Relaxed surfaces of Fe2Mn11Co25 (P-1)

Miller indices refer to the conventional cell with roughly a = 10.3 Å, b = 10.3 Å, c = 4.9 Å, alpha = 80.8°, beta = 80.8°, gamma = 117.5°. A slab's termination, or an adsorbate's site, needn't be the most stable one. Unless it was free, the lattice is the bulk crystal's, which may come from another functional.

A (010) slab (50 Co, 4 Fe and 22 Mn atoms, net moment 180.8 μB), relaxed in r2SCAN with the first 36 atoms held:
76
Lattice="4.9512 0 0 1.7012 10.1796 0 0 0 31.4331" pbc="T T F"
Co 2.534 9.541 11.803
Mn 5.009 9.631 11.756
Mn 3.354 3.516 12.234
Fe 0.875 3.429 12.299
Co 3.39 7.472 12.695
Co 5.867 7.523 12.72
Mn 1.734 1.279 13.172
Co 4.205 1.311 13.192
Mn 1.751 5.368 13.625
Co 4.226 5.395 13.641
Co 4.223 9.286 14.079
Co 1.741 9.391 14.083
Co 4.999 3.204 14.536
Co 2.515 3.198 14.583
Co 5.052 7.208 15.023
Co 2.559 7.262 14.983
Mn 3.329 1.045 15.467
Co 0.845 1.085 15.503
Co 0.892 5.077 15.93
Mn 3.367 5.077 15.93
Mn 3.406 9.108 16.394
Co 5.89 9.069 16.358
Co 1.682 2.945 16.838
Co 4.175 2.892 16.878
Co 1.736 6.949 17.325
Co 4.22 6.955 17.277
Co 4.994 0.763 17.777
Co 2.512 0.868 17.782
Co 2.509 4.758 18.219
Mn 4.983 4.786 18.236
Co 2.53 8.842 18.669
Mn 5 8.874 18.689
Co 0.867 2.63 19.14
Co 3.345 2.681 19.166
Mn 3.38 6.637 19.626
Fe 5.86 6.724 19.561
Mn 4.872 0.009 7.143
Co 4.125 10.159 7.261
Mn 4.914 4.024 7.57
Co 2.462 4.028 7.722
Co 2.482 7.968 8.131
Co 4.925 8.086 8.172
Co 0.868 1.884 8.483
Co 3.29 1.882 8.521
Co 5.833 5.981 8.916
Co 3.357 5.872 8.96
Mn 3.281 9.873 9.443
Co 5.775 9.87 9.444
Mn 1.607 3.813 9.9
Co 4.105 3.765 9.876
Co 4.154 7.736 10.383
Co 1.683 7.769 10.367
Fe 2.485 1.644 10.763
Mn 4.957 1.574 10.83
Mn 5.015 5.627 11.29
Co 2.535 5.717 11.265
Mn 1.708 0.522 20.125
Co 4.186 0.604 20.081
Co 4.202 4.431 20.58
Mn 1.717 4.519 20.551
Fe 4.27 8.526 21.079
Mn 1.78 8.599 21.052
Co 2.586 2.404 21.479
Co 5.044 2.359 21.494
Co 2.604 6.381 21.963
Mn 5.104 6.361 21.958
Co 0.935 0.258 22.545
Mn 3.413 0.28 22.514
Co 0.899 4.192 22.888
Co 3.379 4.286 22.878
Co 3.447 8.213 23.207
Co 5.922 8.258 23.364
Co 1.84 2.182 23.609
Co 4.31 2.271 23.709
Co 4.245 6.092 24.141
Mn 1.792 6.075 24.263

A (010) slab (50 Co, 4 Fe and 22 Mn atoms, net moment 180.7 μB), relaxed in r2SCAN with the first 36 atoms held:
76
Lattice="4.9512 0 0 1.7012 10.1796 0 0 0 31.4161" pbc="T T F"
Co 4.2 0.612 11.73
Mn 1.726 0.522 11.778
Mn 1.724 4.528 12.219
Co 4.2 4.438 12.267
Mn 1.771 8.593 12.698
Fe 4.242 8.506 12.763
Co 2.582 2.421 13.184
Co 5.056 2.369 13.158
Mn 5.102 6.356 13.635
Co 2.621 6.388 13.655
Co 0.941 0.292 14.105
Mn 3.418 0.265 14.088
Co 0.937 4.183 14.542
Co 3.407 4.288 14.547
Co 3.415 8.281 14.999
Co 5.882 8.275 15.047
Co 4.226 2.159 15.446
Co 1.767 2.105 15.486
Mn 1.745 6.122 15.93
Co 4.212 6.161 15.966
Mn 1.783 10.153 16.394
Co 4.259 10.153 16.394
Co 2.605 3.966 16.821
Mn 5.072 4.005 16.857
Co 2.591 7.969 17.341
Co 5.05 8.022 17.301
Co 0.935 1.852 17.741
Co 3.402 1.846 17.788
Co 3.41 5.839 18.241
Co 5.88 5.944 18.245
Co 5.876 9.835 18.683
Mn 3.399 9.862 18.699
Co 4.196 3.739 19.132
Mn 1.715 3.771 19.152
Co 4.235 7.707 19.604
Co 1.761 7.758 19.629
Mn 3.269 1.141 7.12
Co 0.789 1.184 7.325
Mn 3.302 5.082 7.596
Co 0.861 5.051 7.749
Mn 3.37 9.076 7.986
Co 5.862 9.101 8.112
Co 1.704 2.976 8.519
Co 4.19 2.92 8.585
Co 4.262 6.952 8.949
Co 1.736 6.969 8.978
Co 4.983 0.759 9.441
Co 2.51 0.866 9.446
Co 2.51 4.769 9.911
Mn 4.972 4.79 9.927
Co 2.53 8.851 10.337
Mn 4.984 8.885 10.346
Co 0.872 2.631 10.826
Co 3.341 2.674 10.841
Fe 5.859 6.735 11.233
Mn 3.379 6.649 11.289
Mn 5.027 1.527 20.107
Fe 2.547 1.623 20.069
Co 2.611 5.676 20.533
Mn 5.082 5.594 20.571
Co 2.623 9.528 21.035
Mn 5.089 9.608 21.035
Fe 1.001 3.395 21.508
Mn 3.461 3.476 21.529
Co 5.969 7.47 21.926
Co 3.473 7.455 21.967
Mn 1.779 1.243 22.504
Co 4.244 1.253 22.545
Co 4.299 5.359 22.949
Mn 1.842 5.346 22.951
Co 1.838 9.308 23.21
Co 4.333 9.242 23.343
Co 5.123 3.231 23.57
Co 2.693 3.179 23.808
Co 5.186 7.205 24.053
Co 2.717 7.318 24.184

A (100) slab (50 Co, 4 Fe and 22 Mn atoms, net moment 180.8 μB), relaxed in r2SCAN with the first 36 atoms held:
76
Lattice="4.9512 0 0 -1.6662 10.1642 0 0 0 31.5184" pbc="T T F"
Co 0.955 0.535 11.817
Mn 3.436 0.536 11.779
Co 0.864 4.633 12.276
Mn 3.334 4.631 12.314
Mn 3.364 8.598 12.729
Co 0.88 8.587 12.781
Fe 2.576 2.37 13.2
Mn 0.104 2.47 13.243
Co 0.078 6.458 13.645
Co 2.547 6.507 13.737
Co 1.749 0.323 14.128
Co 4.216 0.279 14.147
Mn 1.761 4.325 14.605
Co -0.716 4.411 14.659
Co -0.741 8.305 15.034
Co 1.717 8.366 15.06
Mn 3.453 2.197 15.542
Co 0.976 2.197 15.575
Co 0.902 6.217 15.944
Co 3.38 6.221 16.001
Mn 0.117 0.057 16.448
Co 2.593 0.057 16.448
Co 0.14 4.058 16.896
Co 2.617 4.062 16.953
Co 2.544 8.082 17.322
Mn 0.067 8.082 17.354
Co 1.802 1.913 17.836
Co 4.261 1.973 17.862
Co -0.716 5.868 18.237
Mn 1.759 5.954 18.291
Co -0.696 10 18.749
Co 1.771 9.955 18.768
Co 0.972 3.771 19.159
Co 3.442 3.821 19.252
Mn 3.415 7.809 19.653
Fe 0.944 7.908 19.696
Co 4.215 0.93 7.194
Co 1.716 1.062 7.412
Mn 1.774 5.177 7.61
Co -0.682 5.261 7.825
Co -0.739 9.069 8.153
Co 1.756 9.114 8.216
Mn 3.349 2.971 8.436
Co 0.854 2.993 8.496
Co 0.847 7.045 9.024
Co 3.322 6.998 9.036
Mn 0.094 0.824 9.451
Co 2.572 0.762 9.48
Co 2.554 4.87 9.927
Co 0.083 4.84 9.956
Co 2.552 8.832 10.394
Co 0.056 8.863 10.435
Mn 1.717 2.703 10.841
Fe 4.194 2.786 10.858
Co -0.734 6.742 11.315
Mn 1.726 6.729 11.346
Co 2.629 1.678 20.09
Mn 0.149 1.663 20.164
Mn 0.156 5.671 20.614
Co 2.625 5.667 20.627
Co 2.537 9.734 21.086
Mn 0.046 9.736 21.16
Mn 1.762 3.536 21.518
Co 4.229 3.516 21.51
Mn 1.701 7.624 22.069
Fe -0.791 7.493 22.216
Co 3.405 1.402 22.458
Co 0.95 1.475 22.544
Co 3.448 5.312 22.908
Co 1.003 5.36 23.007
Co 0.892 9.556 23.422
Mn 3.328 9.573 23.528
Co 0.058 3.31 23.634
Co 2.551 3.23 23.766
Co 2.738 7.161 24.121
Mn 0.282 7.224 24.502

A (1-10) slab (50 Co, 4 Fe and 22 Mn atoms, net moment 179.9 μB), relaxed in r2SCAN:
76
Lattice="4.9512 0 0 1.5839 10.151 0 0 0 31.5838" pbc="T T F"
Co 4.055 4.552 7.13
Co 1.61 4.489 7.453
Co 4.01 8.749 7.715
Co 1.529 8.602 7.925
Mn 4.879 2.363 8.039
Co 2.397 2.355 8.195
Co 2.424 6.477 8.454
Mn 4.885 6.461 8.491
Co 0.828 0.294 9.044
Co 3.28 0.299 9.116
Mn 3.319 4.296 9.402
Co 0.809 4.232 9.528
Mn 3.197 8.307 9.955
Co 5.656 8.307 10.01
Co 4.119 2.125 10.428
Co 1.641 2.136 10.457
Mn 1.6 6.164 10.861
Fe 4.08 6.168 10.962
Mn 0.005 0.006 11.39
Co 4.062 10.148 11.404
Fe 2.473 3.987 11.753
Mn 4.944 3.978 11.901
Co 2.437 8.038 12.33
Co 4.9 8.005 12.316
Co 0.862 1.825 12.81
Mn 3.335 1.856 12.784
Mn 3.219 5.866 13.29
Co 5.702 5.896 13.264
Co 3.267 9.867 13.688
Co 5.724 9.877 13.751
Mn 1.645 3.725 14.171
Co 4.119 3.721 14.268
Mn 1.622 7.732 14.641
Co 4.105 7.782 14.632
Co 2.501 1.555 15.106
Co 4.973 1.603 15.077
Co 4.914 5.619 15.539
Co 2.434 5.564 15.626
Co 2.435 9.648 15.958
Co 4.906 9.593 16.045
Co 0.784 3.505 16.478
Co 3.263 3.457 16.507
Mn 3.247 7.479 16.943
Co 5.715 7.429 16.951
Co 4.117 1.339 17.316
Mn 1.64 1.335 17.413
Co 4.096 5.334 17.833
Co 1.602 5.344 17.896
Mn 1.65 9.345 18.294
Co 4.118 9.315 18.32
Co 2.423 3.235 18.774
Mn 4.901 3.204 18.8
Co 2.432 7.173 19.254
Co 4.92 7.206 19.268
Mn 3.292 1.082 19.683
Fe 0.812 1.073 19.831
Co 0.807 5.063 20.18
Mn 3.28 5.054 20.194
Fe 5.74 9.043 20.621
Mn 3.269 9.047 20.722
Co 1.644 2.924 21.127
Co 4.117 2.935 21.156
Mn 1.672 6.904 21.629
Co 4.164 6.904 21.574
Co 2.476 0.828 22.056
Mn 4.917 0.764 22.182
Co 2.457 4.766 22.539
Co 4.956 4.761 22.468
Co 2.445 8.735 23.13
Mn 4.935 8.75 23.093
Co 0.888 2.705 23.389
Mn 3.357 2.697 23.545
Co 3.34 6.609 23.659
Co 5.81 6.462 23.869
Co 1.675 0.571 24.131
Co 4.182 0.508 24.454
